Relaxed surfaces of Zr2CuAl (Fm-3m)

Miller indices refer to the conventional cell with roughly a = 6.7 Å. A slab's termination, or an adsorbate's site, needn't be the most stable one. Unless it was free, the lattice is the bulk crystal's, which may come from another functional.

A (110) slab (4 Al, 4 Cu and 8 Zr atoms), relaxed in r2SCAN:
16
Lattice="4.7021 0 0 0 6.6497 0 0 0 22.0531" pbc="T T F"
Al 0 3.325 7.082
Zr 2.351 1.802 7.616
Zr 2.351 4.848 7.616
Cu 0 0 7.764
Al 2.351 0 9.849
Zr 0 1.74 9.789
Zr 0 4.91 9.789
Cu 2.351 3.325 10.129
Cu 0 0 11.924
Al 0 3.325 12.205
Zr 2.351 1.585 12.264
Zr 2.351 5.065 12.264
Cu 2.351 3.325 14.29
Zr 0 1.523 14.438
Zr 0 5.127 14.438
Al 2.351 0 14.971

A (110) slab with H added as an adsorbate (8 Al, 8 Cu, 1 H and 16 Zr atoms), relaxed in r2SCAN with the first 16 atoms held:
33
Lattice="4.7021 6.6497 0 -4.7021 6.6497 0 0 0 22.0531" pbc="T T F"
Al 0 3.325 5.832
Al 0 9.975 5.832
Zr -2.351 4.848 6.366
Zr 2.351 4.848 6.366
Zr -2.351 8.452 6.366
Zr 2.351 8.452 6.366
Cu 0 0 6.514
Cu 0 6.65 6.514
Zr 0 1.74 8.539
Zr 0 4.91 8.539
Zr 0 8.39 8.539
Zr 0 11.559 8.539
Al -2.351 6.65 8.599
Al 2.351 6.65 8.599
Cu -2.351 3.325 8.879
Cu 2.351 3.325 8.879
Cu 0 6.699 10.698
Cu 0 13.25 10.698
Al 0 9.975 10.946
Al 0 3.325 10.958
Zr -2.316 5.063 11.011
Zr 2.316 5.063 11.011
Zr -2.386 8.236 11.011
Zr 2.386 8.236 11.011
Cu -2.256 9.975 13.017
Cu 2.256 9.975 13.017
Zr 0 8.172 13.169
Zr 0 11.777 13.169
Zr 0 1.63 13.292
Zr 0 5.019 13.292
Al -2.351 6.65 13.661
Al 2.351 6.65 13.661
H 0 3.325 14.371

A (110) slab with H added as an adsorbate (8 Al, 8 Cu, 1 H and 16 Zr atoms), relaxed in r2SCAN with the first 16 atoms held:
33
Lattice="4.7021 6.6497 0 -4.7021 6.6497 0 0 0 22.0531" pbc="T T F"
Al 0 3.325 5.832
Al 0 9.975 5.832
Zr -2.351 4.848 6.366
Zr 2.351 4.848 6.366
Zr -2.351 8.452 6.366
Zr 2.351 8.452 6.366
Cu 0 0 6.514
Cu 0 6.65 6.514
Zr 0 1.74 8.539
Zr 0 4.91 8.539
Zr 0 8.39 8.539
Zr 0 11.559 8.539
Al -2.351 6.65 8.599
Al 2.351 6.65 8.599
Cu -2.351 3.325 8.879
Cu 2.351 3.325 8.879
Cu -0.014 6.687 10.698
Cu -0.014 13.262 10.698
Al -0.024 9.975 10.945
Al 0.007 3.325 10.952
Zr -2.329 5.047 11.001
Zr 2.316 5.073 11.023
Zr -2.386 8.226 11.023
Zr 2.373 8.253 11.001
Cu -2.258 9.975 13.023
Cu -2.332 3.325 13.126
Zr 0.087 8.184 13.172
Zr 0.087 11.765 13.172
Zr -0.05 1.596 13.254
Zr -0.05 5.054 13.254
Al 2.378 6.554 13.676
Al -2.324 6.746 13.676
H -0.671 3.325 14.169

A (110) slab with H added as an adsorbate (8 Al, 8 Cu, 1 H and 16 Zr atoms), relaxed in r2SCAN with the first 16 atoms held:
33
Lattice="4.7021 6.6497 0 -4.7021 6.6497 0 0 0 22.0531" pbc="T T F"
Al 0 3.325 5.832
Al 0 9.975 5.832
Zr -2.351 4.848 6.366
Zr 2.351 4.848 6.366
Zr -2.351 8.452 6.366
Zr 2.351 8.452 6.366
Cu 0 0 6.514
Cu 0 6.65 6.514
Zr 0 1.74 8.539
Zr 0 4.91 8.539
Zr 0 8.39 8.539
Zr 0 11.559 8.539
Al -2.351 6.65 8.599
Al 2.351 6.65 8.599
Cu -2.351 3.325 8.879
Cu 2.351 3.325 8.879
Cu 0.019 6.638 10.677
Cu -4.677 6.653 10.684
Al 0.012 3.328 10.957
Zr -2.335 5.063 11.023
Zr 2.362 5.067 11.017
Zr -2.33 8.243 11.012
Zr 2.355 8.237 11.011
Al 0.012 9.979 10.958
Cu -2.345 3.329 13.043
Cu -2.361 9.949 13.048
Zr -0.008 1.552 13.183
Zr 0.043 5.138 13.214
Zr 0.034 8.183 13.211
Zr -0.012 11.755 13.193
Al -2.422 6.661 13.61
Al 2.383 6.667 13.715
H -0.766 6.658 14.357

A (110) slab (8 Al, 8 Cu and 16 Zr atoms), relaxed in r2SCAN with the first 16 atoms held:
32
Lattice="4.7021 6.6497 0 -4.7021 6.6497 0 0 0 22.0531" pbc="T T F"
Al 0 3.325 5.832
Al 0 9.975 5.832
Zr -2.351 4.848 6.366
Zr 2.351 4.848 6.366
Zr -2.351 8.452 6.366
Zr 2.351 8.452 6.366
Cu 0 0 6.514
Cu 0 6.65 6.514
Zr 0 1.74 8.539
Zr 0 4.91 8.539
Zr 0 8.39 8.539
Zr 0 11.559 8.539
Al -2.351 6.65 8.599
Al 2.351 6.65 8.599
Cu -2.351 3.325 8.879
Cu 2.351 3.325 8.879
Cu 0 0.007 10.677
Cu 0 6.643 10.677
Al 0 3.325 10.956
Zr -2.348 5.066 11.014
Zr 2.348 5.066 11.014
Zr -2.354 8.234 11.014
Zr 2.354 8.234 11.014
Al 0 9.975 10.954
Cu -2.346 3.325 13.036
Cu 2.346 3.325 13.036
Zr 0 1.526 13.193
Zr 0 5.123 13.193
Zr 0 8.168 13.18
Zr 0 11.781 13.18
Al -2.351 6.65 13.72
Al 2.351 6.65 13.72
